Relaxed structures: Im-3m Na(110) on Pm-3n Mo3Ge(110)

8 cells of Na(110) on 3 of Mo3Ge(110), with [001] along [1-11]; the film is strained by +2.1% and +2.1% in the plane and −1.6% along its normal. The learned potential PET-MAD placed the film on the substrate, for up to three pairs of terminations. DFT then relaxed up to 6 Å on each side of the interface, with the rest of the substrate held and the rest of the film rigid, and the same atoms of each slab alone.

The interface (Ge24Mo72Na32), relaxed in r2SCAN+rVV10:
128
Lattice="4.9318 6.9746 0 -9.8635 6.9746 0 0 0 38.4" pbc="T T F"
Mo -4.77 4.133 7.458
Mo 0.162 4.133 7.458
Mo -7.264 6.33 7.462
Mo -2.333 6.33 7.462
Mo 2.599 6.33 7.462
Mo -4.77 11.107 7.458
Mo 1.219 1.722 8.325
Mo -1.245 1.771 8.324
Mo -6.177 8.745 8.324
Mo -3.713 8.697 8.325
Mo -1.245 8.745 8.324
Mo 1.219 8.697 8.325
Mo -2.475 4.404 8.876
Mo 2.457 4.404 8.876
Mo -4.945 6.061 8.872
Mo -0.013 6.061 8.872
Mo -2.475 11.379 8.876
Mo -4.945 13.036 8.872
Ge -4.935 3.504 9.961
Ge -0.003 3.504 9.961
Ge -7.401 6.961 9.962
Ge -2.469 6.961 9.962
Ge 2.462 6.961 9.962
Ge -4.935 10.479 9.961
Mo -0.001 0.849 10.747
Mo -2.465 2.639 10.748
Mo -4.933 7.824 10.747
Mo -0.001 7.824 10.747
Mo -7.397 9.613 10.748
Mo -2.465 9.613 10.748
Mo -6.164 5.231 11.613
Mo -3.698 5.23 11.611
Mo -1.232 5.231 11.613
Mo 1.234 5.23 11.611
Mo 3.699 5.231 11.613
Mo -3.698 12.204 11.611
Mo 0 2.615 12.489
Mo -7.398 7.846 12.489
Mo -2.466 7.846 12.489
Mo 2.466 7.846 12.489
Mo -4.932 9.59 12.489
Mo 0 9.59 12.489
Ge 0 0 13.361
Ge -2.466 3.487 13.361
Ge 2.466 3.487 13.361
Ge -4.932 6.975 13.361
Ge 0 6.975 13.361
Ge -2.466 10.462 13.361
Mo -4.932 4.359 14.233
Mo 0 4.359 14.233
Mo -7.398 6.103 14.233
Mo -2.466 6.103 14.233
Mo 2.466 6.103 14.233
Mo -4.932 11.334 14.233
Mo -1.233 1.744 15.088
Mo 1.232 1.744 15.094
Mo -6.168 8.718 15.089
Mo -3.701 8.719 15.092
Mo -1.233 8.719 15.084
Mo 1.233 8.719 15.094
Mo -2.463 4.354 15.957
Mo 2.467 4.356 15.957
Mo -4.938 6.109 15.956
Mo 0 6.113 15.958
Mo -2.464 11.326 15.958
Mo -4.932 13.083 15.955
Ge 0 3.489 16.833
Ge -7.399 6.974 16.834
Ge -2.465 6.981 16.826
Ge 2.465 6.977 16.823
Ge -4.929 10.459 16.823
Ge -0.001 10.456 16.83
Mo 0 0.936 17.716
Mo -2.462 2.546 17.712
Mo -4.938 7.919 17.711
Mo 0.001 7.93 17.726
Mo -7.398 9.528 17.719
Mo -2.463 9.51 17.723
Mo -6.17 5.213 18.529
Mo -3.7 5.23 18.52
Mo -1.229 5.249 18.529
Mo 1.232 5.242 18.532
Mo 3.697 5.228 18.521
Mo -3.7 12.194 18.529
Mo -0.008 2.726 19.422
Mo -7.396 7.739 19.422
Mo -2.478 7.699 19.445
Mo 2.489 7.706 19.403
Mo -4.955 9.732 19.406
Mo 0.009 9.737 19.453
Ge 0.019 0.07 20.22
Ge -2.44 3.434 20.188
Ge -4.96 7.031 20.186
Ge 0.026 7.09 20.211
Ge -2.492 10.35 20.205
Ge -7.424 10.383 20.229
Na -0.133 4.8 21.874
Na -7.401 5.674 21.867
Na -3.821 5.161 22.055
Na 3.614 5.276 22.053
Na 1.159 1.757 22.426
Na 2.3 8.558 22.422
Na -1.297 8.697 22.41
Na -4.953 8.889 22.424
Na -1.169 3.455 25.225
Na 1.078 6.797 25.199
Na -6.236 6.898 25.215
Na -2.584 6.89 25.23
Na 4.822 6.893 25.223
Na -7.287 10.439 25.233
Na -3.55 10.525 25.203
Na -4.829 3.442 25.267
Na -3.687 5.164 28.23
Na 0.012 5.164 28.23
Na -8.618 8.651 28.23
Na -4.92 8.651 28.23
Na -1.221 8.651 28.23
Na 2.478 8.651 28.23
Na -6.152 12.139 28.23
Na -2.454 12.139 28.23
Na -1.22 3.425 31.139
Na -6.152 6.912 31.139
Na -2.453 6.912 31.139
Na 1.245 6.912 31.139
Na -7.385 10.399 31.139
Na -3.686 10.399 31.139
Na 0.013 10.399 31.139
Na -4.919 13.886 31.139

The strained slab of Im-3m Na(110) alone (Na32), relaxed in r2SCAN+rVV10:
32
Lattice="4.9318 6.9746 0 -9.8635 6.9746 0 0 0 22.4" pbc="T T F"
Na -3.658 5.154 6.859
Na 0.031 5.151 6.866
Na -8.598 8.636 6.86
Na -4.898 8.64 6.859
Na -1.21 8.636 6.852
Na 2.492 8.646 6.857
Na -6.127 12.133 6.866
Na -2.431 12.129 6.869
Na -1.208 3.406 9.726
Na -6.13 6.9 9.73
Na -2.431 6.895 9.725
Na 1.269 6.898 9.721
Na -7.373 10.381 9.723
Na -3.666 10.377 9.725
Na 0.027 10.381 9.719
Na -4.899 13.869 9.732
Na -3.677 5.159 12.639
Na 0.022 5.159 12.639
Na -8.609 8.646 12.639
Na -4.91 8.646 12.639
Na -1.211 8.646 12.639
Na 2.488 8.646 12.639
Na -6.143 12.133 12.639
Na -2.444 12.133 12.639
Na -1.211 3.419 15.548
Na -6.143 6.906 15.548
Na -2.444 6.906 15.548
Na 1.255 6.906 15.548
Na -7.375 10.393 15.548
Na -3.677 10.393 15.548
Na 0.022 10.393 15.548
Na -4.91 13.881 15.548

The interface (Ge24Mo72Na32), relaxed in r2SCAN+rVV10:
128
Lattice="4.9318 6.9746 0 -9.8635 6.9746 0 0 0 38.4" pbc="T T F"
Ge -2.464 3.52 7.538
Ge 2.468 3.52 7.538
Ge -4.926 6.944 7.536
Ge 0.006 6.944 7.536
Ge -2.464 10.495 7.538
Ge -4.926 13.919 7.536
Mo -4.928 4.245 8.289
Mo 0.003 4.245 8.289
Mo -7.393 6.223 8.295
Mo -2.461 6.223 8.295
Mo 2.471 6.223 8.295
Mo -4.928 11.219 8.289
Mo -1.229 1.745 9.202
Mo -8.627 8.721 9.203
Mo -6.161 8.72 9.202
Mo -3.695 8.721 9.203
Mo -1.229 8.72 9.202
Mo 1.237 8.721 9.203
Mo -2.464 4.424 10.024
Mo 2.468 4.424 10.024
Mo -4.929 6.04 10.02
Mo 0.002 6.04 10.02
Mo -2.464 11.399 10.024
Mo -4.929 13.015 10.02
Ge -4.928 3.49 10.897
Ge 0.004 3.49 10.897
Ge -7.393 6.976 10.898
Ge -2.462 6.976 10.898
Ge 2.47 6.976 10.898
Ge -4.927 10.464 10.897
Mo 0.002 0.881 11.75
Mo -2.463 2.608 11.751
Mo -4.93 7.855 11.75
Mo 0.002 7.855 11.75
Mo -7.395 9.583 11.751
Mo -2.463 9.583 11.751
Mo -6.165 5.231 12.623
Mo -3.699 5.231 12.623
Mo -1.233 5.231 12.623
Mo 1.233 5.231 12.623
Mo 3.699 5.231 12.623
Mo -3.699 12.206 12.623
Mo 0 2.615 13.495
Mo -7.398 7.846 13.495
Mo -2.466 7.846 13.495
Mo 2.466 7.846 13.495
Mo -4.932 9.59 13.495
Mo 0 9.59 13.495
Ge 0 0 14.366
Ge -2.466 3.487 14.366
Ge 2.466 3.487 14.366
Ge -4.932 6.975 14.366
Ge 0 6.975 14.366
Ge -2.466 10.462 14.366
Mo -4.932 4.387 15.239
Mo -0.004 4.385 15.231
Mo -7.395 6.077 15.23
Mo -2.468 6.077 15.238
Mo 2.464 6.074 15.234
Mo -4.932 11.361 15.233
Mo -1.236 1.742 16.104
Mo 1.232 1.742 16.114
Mo -6.162 8.719 16.105
Mo -3.697 8.722 16.116
Mo -1.233 8.72 16.107
Mo 1.23 8.721 16.116
Mo -2.463 4.327 16.977
Mo 2.475 4.321 16.974
Mo -4.937 6.142 16.977
Mo -0.01 6.13 16.965
Mo -2.457 11.311 16.97
Mo -4.942 13.107 16.972
Ge 0.009 3.451 17.794
Ge -7.414 7.009 17.793
Ge -2.487 7.009 17.806
Ge 2.45 7.009 17.797
Ge -4.92 10.433 17.801
Ge 0.014 10.432 17.819
Mo -0.031 7.849 18.847
Mo -0.037 0.883 18.861
Mo -2.46 2.605 18.87
Mo -4.948 7.864 18.878
Mo -7.383 9.569 18.87
Mo -2.446 9.596 18.851
Mo -3.698 5.241 19.443
Mo -1.243 5.224 19.388
Mo 1.227 5.23 19.41
Mo 3.687 5.224 19.397
Mo -6.146 5.251 19.391
Mo -3.706 12.223 19.436
Mo 0.138 2.682 20.354
Mo -7.498 7.717 20.356
Mo 2.285 7.746 20.375
Mo -2.514 7.819 20.384
Mo 0.139 9.609 20.406
Mo -4.75 9.71 20.367
Na -2.349 3.853 22.129
Na 2.336 3.999 22.068
Na -0.111 6.423 22.054
Na 4.701 6.656 22.138
Na -2.185 11.146 22.081
Na -4.821 6.698 22.163
Na -4.843 10.101 23.518
Na -7.62 8.093 23.572
Na 1.78 8.222 23.923
Na -1.903 8.47 23.966
Na -4.551 4.34 25.357
Na 2.727 5.035 25.611
Na -1.074 5.425 25.573
Na -0.166 1.954 25.686
Na -3.25 12.185 25.712
Na -5.037 7.842 25.902
Na -1.96 3.173 28.546
Na 1.739 3.173 28.546
Na -6.892 6.66 28.546
Na -3.193 6.66 28.546
Na 0.506 6.66 28.546
Na 4.205 6.661 28.546
Na -4.426 10.148 28.546
Na -0.727 10.148 28.546
Na 0.506 1.434 31.454
Na -4.426 4.921 31.454
Na -0.727 4.921 31.454
Na 2.972 4.921 31.454
Na -5.659 8.408 31.454
Na -1.96 8.408 31.454
Na 1.739 8.408 31.454
Na -3.193 11.896 31.454

The interface (Ge24Mo72Na32), relaxed in r2SCAN+rVV10:
128
Lattice="4.9318 6.9746 0 -9.8635 6.9746 0 0 0 38.4" pbc="T T F"
Ge -4.927 6.923 7.111
Ge 0.005 6.923 7.111
Ge -4.927 13.898 7.111
Mo -7.393 6.343 7.928
Mo -2.462 6.343 7.928
Mo 2.47 6.343 7.928
Mo -4.927 4.271 8.003
Mo 0.005 4.271 8.003
Mo -4.927 11.246 8.003
Mo -1.205 1.714 8.84
Mo 1.21 1.716 8.843
Mo -6.137 8.689 8.84
Mo -3.722 8.69 8.843
Mo -1.205 8.689 8.84
Mo 1.21 8.69 8.843
Mo -2.466 4.378 9.452
Mo 2.465 4.378 9.452
Mo -2.466 11.352 9.452
Mo -4.932 6.028 9.61
Mo 0 6.028 9.61
Mo -4.932 13.003 9.61
Ge 0.001 3.48 10.516
Ge -7.395 6.945 10.51
Ge -2.463 6.945 10.51
Ge 2.468 6.945 10.51
Ge -4.931 10.455 10.516
Ge 0.001 10.455 10.516
Mo 0.001 0.874 11.349
Mo -2.466 2.63 11.309
Mo -4.931 7.849 11.349
Mo 0.001 7.849 11.349
Mo -7.397 9.604 11.309
Mo -2.466 9.604 11.309
Mo -6.172 5.219 12.206
Mo -3.697 5.219 12.205
Mo -1.24 5.219 12.206
Mo 1.235 5.219 12.205
Mo 3.692 5.219 12.206
Mo -3.697 12.194 12.205
Mo 0 2.615 13.072
Mo -7.398 7.846 13.072
Mo -2.466 7.846 13.072
Mo 2.466 7.846 13.072
Mo -4.932 9.59 13.072
Mo 0 9.59 13.072
Ge 0 0 13.943
Ge -2.466 3.487 13.943
Ge 2.466 3.487 13.943
Ge -4.932 6.975 13.943
Ge 0 6.975 13.943
Ge -2.466 10.462 13.943
Mo -4.932 4.359 14.815
Mo 0 4.359 14.815
Mo -7.398 6.103 14.815
Mo -2.466 6.103 14.815
Mo 2.466 6.103 14.815
Mo -4.932 11.334 14.815
Mo -1.223 1.737 15.677
Mo 1.227 1.74 15.682
Mo -6.155 8.709 15.676
Mo -3.702 8.709 15.682
Mo -1.225 8.708 15.68
Mo 1.228 8.711 15.679
Mo -2.464 4.347 16.548
Mo 2.461 4.342 16.537
Mo -2.465 11.314 16.538
Mo -4.93 6.122 16.573
Mo -0.005 6.121 16.576
Mo -4.931 13.098 16.568
Ge -0.007 3.423 17.412
Ge -7.4 6.976 17.364
Ge -2.465 6.968 17.38
Ge 2.464 6.976 17.361
Ge -4.933 10.404 17.385
Ge 0.008 10.402 17.388
Mo -2.46 2.516 18.302
Mo -7.393 9.494 18.3
Mo -2.463 9.496 18.309
Mo 0.001 0.862 18.523
Mo -4.931 7.833 18.502
Mo -0.005 7.836 18.507
Mo -6.189 5.202 19.005
Mo 1.259 5.195 19.013
Mo 3.675 5.215 19.011
Mo -3.662 12.176 19.015
Mo -3.668 5.213 19.055
Mo -1.25 5.206 19.067
Mo -7.396 7.746 19.902
Mo -2.447 7.742 19.921
Mo 2.48 7.72 19.898
Mo -4.924 9.87 19.982
Mo -0.013 9.901 19.986
Mo 0.023 2.878 20.051
Ge -2.484 3.367 20.776
Ge -7.35 10.42 20.779
Ge -2.48 10.377 20.825
Na -4.922 12.617 21.935
Na 0.839 5.567 22.093
Na -5.832 5.654 22.065
Na -2.513 5.643 22.488
Na -4.213 8.788 22.795
Na -0.43 8.765 22.763
Na -1.544 1.758 22.966
Na -7.907 8.727 23.01
Na -2.686 10.879 25.391
Na -6.388 10.839 25.499
Na -3.951 3.788 25.575
Na -0.256 3.856 25.587
Na 1.818 7.129 25.645
Na -9.259 7.152 25.746
Na -5.516 7.163 25.668
Na -1.845 7.239 25.697
Na -1.676 1.998 28.634
Na -6.608 5.485 28.634
Na -2.909 5.485 28.634
Na 0.79 5.485 28.634
Na -7.841 8.973 28.634
Na -4.142 8.973 28.634
Na -0.443 8.973 28.634
Na -5.375 12.46 28.634
Na -4.142 3.746 31.542
Na -0.443 3.746 31.542
Na -9.073 7.233 31.542
Na -5.375 7.233 31.542
Na -1.676 7.233 31.542
Na 2.023 7.233 31.542
Na -6.607 10.72 31.542
Na -2.909 10.72 31.542
